Relaxed structures from a DFT study of interstitial H at the coherent twin boundary on (111) in SiC (F-43m)

They can include metastable forms and reference structures, such as a clean host or a free molecule. Learned potentials proposed many of the starting structures, and made any amorphous part.

A guest at one site (C168HSi168, charge +1), relaxed in r2SCAN:
337
Lattice="9.2414 -5.3355 0 0 10.671 0 0 0 35.2273" pbc="T T T"
C 7.702 -2.67 1.877
C 3.081 -0.002 1.877
C 6.162 -0.002 1.877
C 1.541 2.666 1.877
C 4.621 2.666 1.877
C 7.702 2.666 1.877
C 0.001 5.334 1.877
C 3.081 5.334 1.877
C 6.162 5.334 1.877
C 1.541 8.001 1.877
C 4.621 8.001 1.877
C 0.001 10.669 1.877
Si 4.621 -0.892 2.501
Si 7.702 -0.891 2.501
Si 0.001 1.776 2.501
Si 3.081 1.776 2.501
Si 6.162 1.776 2.501
Si 1.541 4.444 2.501
Si 4.621 4.444 2.501
Si 7.702 4.444 2.501
Si 0.001 7.112 2.501
Si 3.081 7.112 2.501
Si 6.162 7.112 2.501
Si 1.541 9.78 2.501
C 4.621 -0.893 4.392
C 7.702 -0.893 4.392
C 0.001 1.775 4.392
C 3.081 1.775 4.392
C 6.162 1.775 4.392
C 1.541 4.443 4.392
C 4.621 4.443 4.392
C 7.702 4.443 4.392
C 0.001 7.11 4.392
C 3.081 7.11 4.392
C 6.162 7.11 4.392
C 1.541 9.778 4.392
Si 6.162 -1.782 5.014
Si 1.541 0.885 5.014
Si 4.622 0.885 5.014
Si 7.702 0.885 5.014
Si 0.001 3.553 5.014
Si 3.081 3.553 5.014
Si 6.162 3.553 5.014
Si 1.541 6.221 5.014
Si 4.621 6.221 5.014
Si 7.702 6.221 5.014
Si 0.001 8.889 5.014
Si 3.081 8.889 5.014
C 6.162 -1.784 6.905
C 1.541 0.884 6.905
C 4.622 0.884 6.905
C 7.702 0.884 6.905
C 0.001 3.552 6.906
C 3.081 3.552 6.905
C 6.161 3.552 6.905
C 1.541 6.219 6.905
C 4.621 6.219 6.905
C 7.702 6.22 6.905
C 0.001 8.887 6.905
C 3.082 8.887 6.905
Si 7.702 -2.673 7.531
Si 3.082 -0.006 7.53
Si 6.162 -0.006 7.531
Si 1.541 2.663 7.531
Si 4.621 2.662 7.53
Si 7.702 2.662 7.53
Si 0.001 5.33 7.531
Si 3.081 5.33 7.531
Si 6.161 5.33 7.53
Si 1.541 7.997 7.53
Si 4.622 7.997 7.53
Si 0.001 10.666 7.53
C 7.702 -2.674 9.43
C 3.082 -0.007 9.429
C 6.162 -0.007 9.43
C 1.541 2.662 9.43
C 4.62 2.66 9.429
C 7.701 2.66 9.429
C 0.001 5.329 9.43
C 3.081 5.328 9.43
C 6.161 5.328 9.429
C 1.542 7.996 9.429
C 4.623 7.996 9.429
C 0.001 10.664 9.429
Si 6.162 -1.785 10.048
Si 1.542 0.883 10.043
Si 4.622 0.882 10.047
Si 7.701 0.881 10.048
Si 6.159 3.549 10.043
Si 0.001 3.551 10.046
Si 3.081 3.55 10.048
Si 1.541 6.217 10.048
Si 4.621 6.217 10.047
Si 7.701 6.218 10.043
Si 0.001 8.884 10.042
Si 3.084 8.884 10.043
C 6.162 -1.786 11.944
C 1.543 0.881 11.94
C 4.621 0.88 11.942
C 7.702 0.88 11.943
C 3.081 3.549 11.944
C 6.157 3.546 11.938
C 0.001 3.551 11.943
C 1.541 6.216 11.943
C 4.622 6.216 11.942
C 7.7 6.216 11.94
C 0.001 8.883 11.939
C 3.086 8.881 11.938
Si 0.001 1.774 12.547
Si 7.693 4.433 12.539
Si 1.55 9.768 12.539
Si 4.623 -0.897 12.566
Si 7.701 -0.898 12.566
Si 3.084 1.771 12.563
Si 6.161 1.768 12.563
Si 1.542 4.438 12.566
Si 4.62 4.439 12.566
Si 0.001 7.102 12.562
Si 3.082 7.103 12.563
Si 6.159 7.107 12.563
C 7.685 4.424 14.447
C 1.558 9.759 14.446
C 4.62 -0.896 14.461
C 7.703 -0.901 14.461
C 0.001 1.757 14.456
C 3.085 1.771 14.459
C 6.16 1.768 14.458
C 1.54 4.435 14.461
C 4.623 4.439 14.461
C 0.001 7.103 14.457
C 3.083 7.103 14.458
C 6.158 7.107 14.459
Si 0.001 10.606 14.92
Si 7.688 -2.674 15.084
Si 3.09 0.001 15.089
Si 6.161 -0.008 15.087
Si 7.698 2.645 15.079
Si 1.555 2.662 15.084
Si 4.625 2.662 15.088
Si 0.001 5.324 15.087
Si 3.082 5.328 15.087
Si 6.153 5.336 15.089
Si 1.545 7.98 15.079
Si 4.618 7.998 15.088
H 9.238 -4.386 16.353
C 4.62 -2.666 16.977
C 7.699 -2.673 16.983
C 3.089 0 16.981
C 6.165 0.005 16.976
C 0.001 0.06 17.018
C 1.544 2.663 16.982
C 4.622 2.67 16.977
C 7.703 2.68 16.967
C 0.001 5.335 16.976
C 3.077 5.34 16.976
C 6.154 5.335 16.982
C 1.54 8.016 16.967
Si 3.087 -1.778 17.614
Si 6.156 -1.77 17.613
Si 4.633 0.895 17.614
Si 7.705 0.89 17.61
Si 0.001 3.562 17.618
Si 3.086 3.565 17.613
Si 6.156 3.558 17.614
Si 1.538 6.226 17.61
Si 4.61 6.231 17.614
Si 0 8.868 17.594
Si 1.614 0.913 17.673
Si 7.629 6.249 17.674
C 7.692 -4.435 19.523
C 3.081 -1.773 19.494
C 6.161 -1.77 19.495
C 1.551 0.9 19.523
C 4.623 0.897 19.496
C 7.703 0.899 19.491
C 0.001 3.564 19.497
C 3.082 3.565 19.495
C 6.162 3.563 19.495
C 1.54 6.234 19.491
C 4.62 6.232 19.496
C 0.001 8.919 19.47
Si 6.149 -3.542 20.145
Si 1.547 -0.884 20.135
Si 4.621 -0.881 20.132
Si 7.701 -0.88 20.13
Si 0.001 1.793 20.142
Si 3.094 1.793 20.145
Si 6.163 1.785 20.131
Si 1.542 4.455 20.13
Si 4.621 4.454 20.132
Si 7.695 4.452 20.135
Si 0.001 7.124 20.12
Si 3.08 7.121 20.131
C 6.158 -3.547 22.018
C 1.54 -0.883 22.011
C 4.621 -0.882 22.011
C 7.702 -0.881 22.009
C 0.001 1.787 22.016
C 3.084 1.788 22.018
C 6.162 1.786 22.011
C 1.541 4.455 22.009
C 4.622 4.453 22.011
C 7.703 4.452 22.011
C 0.001 7.127 22.002
C 3.08 7.121 22.011
Si 4.618 -2.659 22.649
Si 7.701 -2.658 22.648
Si 0.001 0.007 22.647
Si 3.082 0.007 22.646
Si 6.161 0.007 22.645
Si 1.542 2.677 22.648
Si 4.624 2.676 22.649
Si 7.702 2.674 22.645
Si 0.001 5.345 22.64
Si 3.082 5.343 22.645
Si 6.161 5.343 22.647
Si 1.541 8.01 22.645
C 4.62 -2.661 24.527
C 7.702 -2.661 24.526
C 0.001 0.006 24.525
C 3.081 0.006 24.525
C 6.161 0.006 24.524
C 1.541 2.675 24.526
C 4.623 2.674 24.527
C 7.702 2.674 24.524
C 0.001 5.343 24.521
C 3.081 5.342 24.524
C 6.162 5.341 24.525
C 1.54 8.009 24.524
Si 7.702 -4.44 25.163
Si 3.08 -1.773 25.163
Si 6.161 -1.772 25.163
Si 1.541 0.896 25.163
Si 4.622 0.895 25.163
Si 7.702 0.895 25.161
Si 0.001 3.564 25.162
Si 3.082 3.563 25.163
Si 6.163 3.563 25.163
Si 1.541 6.231 25.161
Si 4.621 6.231 25.163
Si 0.001 8.898 25.162
C 7.702 -4.442 27.049
C 3.081 -1.774 27.05
C 6.161 -1.774 27.049
C 1.541 0.894 27.049
C 4.621 0.894 27.049
C 7.702 0.894 27.048
C 0.001 3.562 27.048
C 3.081 3.562 27.049
C 6.162 3.562 27.05
C 1.541 6.229 27.048
C 4.622 6.229 27.049
C 0.001 8.897 27.049
Si 4.621 -2.663 27.679
Si 7.702 -2.663 27.679
Si 0.001 0.004 27.679
Si 3.081 0.004 27.679
Si 6.162 0.004 27.679
Si 1.541 2.672 27.679
Si 4.622 2.672 27.679
Si 7.702 2.672 27.679
Si 0.001 5.34 27.679
Si 3.081 5.34 27.679
Si 6.162 5.34 27.679
Si 1.541 8.007 27.679
C 4.621 -2.665 29.561
C 7.702 -2.665 29.561
C 0.001 0.003 29.561
C 3.081 0.003 29.561
C 6.162 0.003 29.561
C 1.541 2.671 29.561
C 4.622 2.671 29.561
C 7.702 2.671 29.561
C 0.001 5.339 29.561
C 3.081 5.339 29.561
C 6.162 5.338 29.561
C 1.541 8.006 29.561
Si 6.162 -3.554 30.191
Si 1.541 -0.887 30.191
Si 4.621 -0.887 30.191
Si 7.702 -0.887 30.191
Si 0.001 1.781 30.191
Si 3.081 1.781 30.191
Si 6.162 1.781 30.191
Si 1.541 4.449 30.191
Si 4.621 4.449 30.191
Si 7.702 4.449 30.191
Si 0.001 7.117 30.191
Si 3.081 7.117 30.191
C 6.162 -3.556 32.076
C 1.541 -0.888 32.076
C 4.621 -0.888 32.076
C 7.702 -0.888 32.076
C 0.001 1.78 32.076
C 3.081 1.78 32.076
C 6.162 1.78 32.076
C 1.541 4.448 32.076
C 4.621 4.448 32.076
C 7.702 4.448 32.076
C 0.001 7.115 32.076
C 3.081 7.115 32.076
Si 7.702 -4.445 32.704
Si 3.081 -1.777 32.704
Si 6.162 -1.777 32.704
Si 1.541 0.89 32.704
Si 4.621 0.89 32.704
Si 7.702 0.89 32.704
Si 0.001 3.558 32.703
Si 3.081 3.558 32.704
Si 6.162 3.558 32.704
Si 1.541 6.226 32.704
Si 4.622 6.226 32.704
Si 0.001 8.894 32.704
C 7.702 -4.447 34.59
C 3.081 -1.779 34.59
C 6.162 -1.779 34.59
C 1.541 0.889 34.59
C 4.621 0.889 34.59
C 7.702 0.889 34.59
C 0.001 3.557 34.59
C 3.081 3.557 34.59
C 6.162 3.557 34.59
C 1.541 6.224 34.59
C 4.621 6.224 34.59
C 0.001 8.892 34.59
Si 4.621 -2.668 35.216
Si 7.702 -2.668 35.216
Si 0.001 -0.001 35.216
Si 3.081 -0.001 35.216
Si 6.162 -0.001 35.216
Si 1.541 2.667 35.216
Si 4.621 2.667 35.216
Si 7.702 2.667 35.216
Si 0.001 5.335 35.216
Si 3.081 5.335 35.216
Si 6.162 5.335 35.216
Si 1.541 8.003 35.216

A guest at one site (C168HSi168, charge +1), relaxed in r2SCAN:
337
Lattice="9.2414 -5.3355 0 0 10.671 0 0 0 35.2273" pbc="T T T"
Si 7.696 -2.673 -0.003
Si 4.627 2.662 -0.002
Si 1.54 7.993 -0.003
H 1.525 1.095 0.496
C 7.699 -2.669 1.877
C 3.084 -0.005 1.87
C 6.161 -0.003 1.878
C 9.24 0 1.878
C 1.54 2.673 1.864
C 4.623 2.667 1.877
C 7.699 2.664 1.879
C 3.081 5.335 1.878
C 6.16 5.333 1.878
C 9.238 5.33 1.87
C 1.54 7.998 1.877
C 4.622 8 1.879
Si 9.229 -3.555 2.513
Si 4.627 -0.896 2.518
Si 7.7 -0.89 2.515
Si 3.093 1.78 2.513
Si 6.162 1.775 2.515
Si 9.239 1.777 2.515
Si 4.621 4.446 2.515
Si 7.694 4.44 2.518
Si 1.54 4.458 2.519
Si 3.082 7.113 2.515
Si 6.159 7.11 2.515
Si 1.54 9.77 2.513
C 4.62 -0.892 4.395
C 7.701 -0.891 4.394
C 0.001 1.776 4.389
C 3.079 1.776 4.389
C 6.16 1.776 4.394
C 1.54 4.444 4.394
C 4.62 4.444 4.394
C 7.701 4.444 4.395
C -0.001 7.112 4.394
C 3.08 7.112 4.394
C 6.161 7.112 4.394
C 1.54 9.78 4.39
Si 6.161 -1.781 5.029
Si 9.24 -1.78 5.028
Si 1.54 0.886 5.026
Si 4.621 0.887 5.028
Si 7.701 0.887 5.029
Si 3.081 3.556 5.028
Si 6.16 3.554 5.029
Si 1.54 6.224 5.029
Si 4.62 6.223 5.029
Si 7.7 6.223 5.028
Si -0.001 8.89 5.028
Si 3.08 8.89 5.029
C 6.16 -1.78 6.908
C 1.54 0.887 6.905
C 4.619 0.888 6.907
C 7.701 0.887 6.908
C 0 3.554 6.907
C 3.08 3.555 6.907
C 6.161 3.555 6.908
C 1.54 6.222 6.908
C 4.62 6.223 6.908
C 7.701 6.223 6.907
C 0 8.891 6.907
C 3.079 8.891 6.907
Si 7.701 -2.67 7.546
Si 3.08 -0.002 7.546
Si 6.16 -0.002 7.546
Si 1.54 2.666 7.545
Si 4.62 2.666 7.546
Si 7.701 2.666 7.546
Si -0.001 5.333 7.546
Si 3.08 5.333 7.546
Si 6.161 5.334 7.546
Si 1.54 8.001 7.546
Si 4.62 8.001 7.546
Si 0 10.669 7.546
C 7.701 -2.67 9.433
C 3.08 -0.002 9.432
C 6.16 -0.002 9.433
C 1.54 2.666 9.432
C 4.62 2.666 9.433
C 7.701 2.666 9.433
C -0.001 5.333 9.433
C 3.08 5.333 9.433
C 6.161 5.334 9.433
C 1.54 8.001 9.433
C 4.62 8.002 9.433
C 0 10.669 9.432
Si 6.16 -1.78 10.064
Si 1.54 0.887 10.064
Si 4.62 0.888 10.064
Si 7.701 0.887 10.064
Si 0 3.555 10.064
Si 3.08 3.555 10.064
Si 6.16 3.555 10.064
Si 1.54 6.223 10.064
Si 4.62 6.223 10.064
Si 7.701 6.223 10.064
Si 0 8.891 10.064
Si 3.08 8.891 10.064
C 6.16 -1.78 11.946
C 1.54 0.888 11.946
C 4.62 0.888 11.946
C 7.701 0.888 11.946
C 0 3.555 11.946
C 3.08 3.555 11.946
C 6.16 3.555 11.946
C 1.54 6.223 11.946
C 4.62 6.223 11.946
C 7.701 6.223 11.946
C 0 8.891 11.946
C 3.08 8.891 11.946
Si 4.62 -0.891 12.577
Si 7.701 -0.891 12.577
Si 0 1.777 12.577
Si 3.08 1.777 12.577
Si 6.16 1.777 12.577
Si 1.54 4.445 12.577
Si 4.62 4.445 12.577
Si 7.701 4.445 12.577
Si 0 7.112 12.577
Si 3.08 7.112 12.577
Si 6.16 7.112 12.577
Si 1.54 9.78 12.577
C 4.62 -0.891 14.462
C 7.701 -0.891 14.462
C 0 1.777 14.462
C 3.08 1.777 14.462
C 6.161 1.777 14.462
C 1.54 4.445 14.462
C 4.62 4.445 14.462
C 7.701 4.445 14.462
C 0 7.113 14.462
C 3.08 7.113 14.462
C 6.161 7.113 14.462
C 1.54 9.78 14.462
Si 7.701 -2.669 15.091
Si 3.08 -0.001 15.091
Si 6.161 -0.001 15.091
Si 1.54 2.666 15.091
Si 4.62 2.666 15.091
Si 7.701 2.666 15.091
Si 0 5.334 15.091
Si 3.08 5.334 15.091
Si 6.161 5.334 15.091
Si 1.54 8.002 15.091
Si 4.62 8.002 15.091
Si 0 10.67 15.091
C 7.701 -2.669 16.977
C 3.08 -0.001 16.977
C 6.161 -0.001 16.977
C 1.54 2.667 16.977
C 4.62 2.667 16.977
C 7.701 2.667 16.977
C 0 5.334 16.977
C 3.08 5.334 16.977
C 6.161 5.334 16.977
C 1.54 8.002 16.977
C 4.62 8.002 16.977
C 0 10.67 16.977
Si 6.161 -1.78 17.604
Si 1.54 0.888 17.604
Si 4.62 0.888 17.604
Si 7.701 0.888 17.604
Si 0 3.556 17.604
Si 3.08 3.556 17.604
Si 6.161 3.556 17.604
Si 1.54 6.224 17.604
Si 4.62 6.224 17.604
Si 7.701 6.224 17.604
Si 0 8.891 17.604
Si 3.08 8.891 17.604
C 7.701 -4.447 19.493
C 3.08 -1.779 19.493
C 6.161 -1.779 19.493
C 1.54 0.889 19.493
C 4.621 0.889 19.493
C 7.701 0.889 19.493
C 0 3.556 19.493
C 3.08 3.556 19.493
C 6.161 3.556 19.493
C 1.54 6.224 19.493
C 4.621 6.224 19.493
C 0 8.892 19.493
Si 6.161 -3.558 20.118
Si 1.54 -0.89 20.118
Si 4.621 -0.89 20.118
Si 7.701 -0.89 20.118
Si 0 1.778 20.118
Si 3.08 1.778 20.118
Si 6.161 1.778 20.118
Si 1.54 4.446 20.118
Si 4.621 4.446 20.118
Si 7.701 4.446 20.118
Si 0 7.113 20.118
Si 3.08 7.113 20.118
C 6.161 -3.557 22.009
C 1.54 -0.889 22.008
C 4.621 -0.889 22.008
C 7.701 -0.889 22.009
C 0 1.778 22.008
C 3.08 1.778 22.008
C 6.161 1.778 22.009
C 1.54 4.446 22.009
C 4.621 4.446 22.009
C 7.701 4.446 22.008
C 0 7.114 22.009
C 3.08 7.114 22.009
Si 4.621 -2.668 22.632
Si 7.701 -2.668 22.631
Si 0 0 22.631
Si 3.08 0 22.632
Si 6.161 0 22.632
Si 1.54 2.668 22.631
Si 4.621 2.668 22.631
Si 7.701 2.668 22.632
Si 0 5.335 22.632
Si 3.08 5.335 22.632
Si 6.161 5.335 22.632
Si 1.54 8.003 22.632
C 4.621 -2.667 24.523
C 7.701 -2.668 24.523
C 0 0 24.523
C 3.08 0 24.523
C 6.161 0 24.523
C 1.54 2.668 24.523
C 4.62 2.668 24.523
C 7.701 2.668 24.523
C 0 5.336 24.523
C 3.08 5.336 24.523
C 6.161 5.336 24.523
C 1.54 8.004 24.523
Si 7.702 -4.446 25.149
Si 3.08 -1.778 25.15
Si 6.161 -1.778 25.149
Si 1.54 0.89 25.15
Si 4.62 0.89 25.15
Si 7.701 0.89 25.149
Si 0 3.557 25.149
Si 3.08 3.557 25.149
Si 6.161 3.557 25.149
Si 1.54 6.226 25.15
Si 4.621 6.225 25.149
Si 0 8.893 25.15
C 7.702 -4.446 27.048
C 3.081 -1.777 27.049
C 6.162 -1.778 27.048
C 1.54 0.89 27.049
C 4.62 0.89 27.049
C 7.701 0.89 27.047
C 0.001 3.558 27.048
C 3.08 3.558 27.048
C 6.16 3.557 27.048
C 1.54 6.228 27.049
C 4.621 6.226 27.047
C 0 8.894 27.049
Si 4.621 -2.667 27.665
Si 7.702 -2.668 27.666
Si 0 0.001 27.667
Si 3.08 0.001 27.667
Si 6.161 0.001 27.665
Si 1.54 2.669 27.666
Si 4.619 2.668 27.666
Si 7.701 2.668 27.665
Si 0 5.337 27.665
Si 3.081 5.337 27.665
Si 6.161 5.336 27.665
Si 1.54 8.007 27.669
C 4.621 -2.667 29.559
C 7.703 -2.667 29.563
C 0 0.002 29.565
C 3.08 0.002 29.565
C 6.161 0.001 29.559
C 1.54 2.669 29.563
C 4.619 2.668 29.564
C 7.701 2.669 29.559
C 0 5.337 29.558
C 3.081 5.337 29.558
C 6.161 5.336 29.558
C 1.54 8.009 29.567
Si 6.161 -3.557 30.179
Si 1.54 -0.883 30.187
Si 4.623 -0.89 30.18
Si 7.701 -0.887 30.178
Si 0.001 1.779 30.18
Si 3.079 1.779 30.181
Si 6.161 1.779 30.179
Si 9.24 1.78 30.18
Si 4.621 4.449 30.178
Si 7.699 4.446 30.18
Si 1.54 4.45 30.177
Si 3.081 7.115 30.18
C 6.161 -3.557 32.073
C 1.54 -0.877 32.103
C 4.622 -0.89 32.074
C 7.699 -0.887 32.071
C 0 1.781 32.091
C 3.079 1.781 32.092
C 6.16 1.779 32.073
C 1.54 4.45 32.072
C 4.623 4.449 32.071
C 7.699 4.445 32.074
C 0 7.114 32.073
C 3.08 7.115 32.073
Si 3.088 -1.784 32.697
Si 6.163 -1.78 32.698
Si 9.238 -1.766 32.688
Si 1.539 0.907 32.676
Si 4.629 0.885 32.696
Si 7.7 0.89 32.696
Si 3.084 3.57 32.688
Si 6.159 3.555 32.697
Si 9.234 3.551 32.696
Si 1.54 6.228 32.697
Si 4.622 6.226 32.696
Si 7.693 6.22 32.696
C 6.165 -1.785 34.589
C 9.228 -1.765 34.579
C 1.541 0.849 34.641
C 4.631 0.884 34.586
C 7.698 0.885 34.587
C 9.232 3.53 34.585
C 3.095 3.571 34.579
C 6.157 3.551 34.589
C 1.54 6.223 34.588
C 4.624 6.221 34.587
C 7.691 6.219 34.586
C 3.09 8.867 34.585
Si 3.157 -0.064 35.219
Si 6.171 -0.009 35.223
Si 9.235 0.018 35.223
Si 7.688 2.653 35.223
Si 1.542 2.818 35.214
Si 6.15 5.326 35.223
Si 9.162 5.269 35.218
Si 3.087 5.354 35.223
Si 4.633 7.989 35.223
